Relaxed surfaces of Sr6ZrO8 (Fm-3m)

Miller indices refer to the conventional cell with roughly a = 10.2 Å. A slab's termination, or an adsorbate's site, needn't be the most stable one. Unless it was free, the lattice is the bulk crystal's, which may come from another functional.

A (111) slab (32 O, 24 Sr and 4 Zr atoms), relaxed in r2SCAN:
60
Lattice="7.1739 0 0 0 12.4256 0 0 0 27.115" pbc="T T F"
Sr 1.749 1.248 7.952
Sr 2.058 7.12 8.01
Sr 7.044 10.401 7.953
O 0.283 8.4 8.984
O 1.481 11.61 9.117
O 3.382 1.966 9.243
O 0.108 1.782 9.42
O 5.696 11.365 9.448
O 1.98 5.452 9.494
O 3.504 8.025 9.49
O 5.119 5.389 9.599
Sr 5.329 3.101 10.252
Sr 3.656 12.378 10.527
Sr 7.105 6.239 10.64
Sr 5.357 9.205 10.65
Zr 7.16 0.033 10.652
Sr 1.824 3.196 10.685
Zr 3.635 6.181 10.691
Sr 1.81 9.287 10.759
O 1.519 0.802 11.828
O 5.659 0.849 11.766
O 3.533 4.481 11.895
O 0.047 10.696 11.853
O 5.072 7.123 11.951
O 2.039 7.153 11.958
O 7.134 4.159 12.055
O 3.631 10.342 12.104
Sr 7.127 2.115 13.474
Sr 5.313 5.08 13.532
Sr 1.726 5.275 13.583
Sr 3.541 8.239 13.641
Sr 5.427 11.335 13.553
Sr 1.84 11.445 13.562
O 0.044 0.012 15.011
O 3.547 6.195 15.06
O 1.485 3.232 15.164
O 5.626 3.202 15.157
O 7.12 5.874 15.22
O 2.072 9.506 15.349
O 5.106 9.552 15.287
O 3.634 12.085 15.262
Sr 5.397 1.067 16.356
Zr 0.048 4.174 16.424
Sr 5.411 7.158 16.43
Sr 1.77 1.149 16.465
Sr 3.518 4.115 16.475
Zr 3.573 10.321 16.463
Sr 0.069 10.402 16.588
Sr 1.742 7.254 16.863
O 1.532 4.966 17.516
O 7.091 2.33 17.625
O 5.567 4.903 17.621
O 3.695 8.572 17.695
O 2.109 11.416 17.667
O 6.969 8.389 17.872
O 5.068 11.171 17.998
O 3.87 1.955 18.131
Sr 5.645 3.234 19.105
Sr 5.336 9.106 19.163
Sr 3.457 12.379 19.162
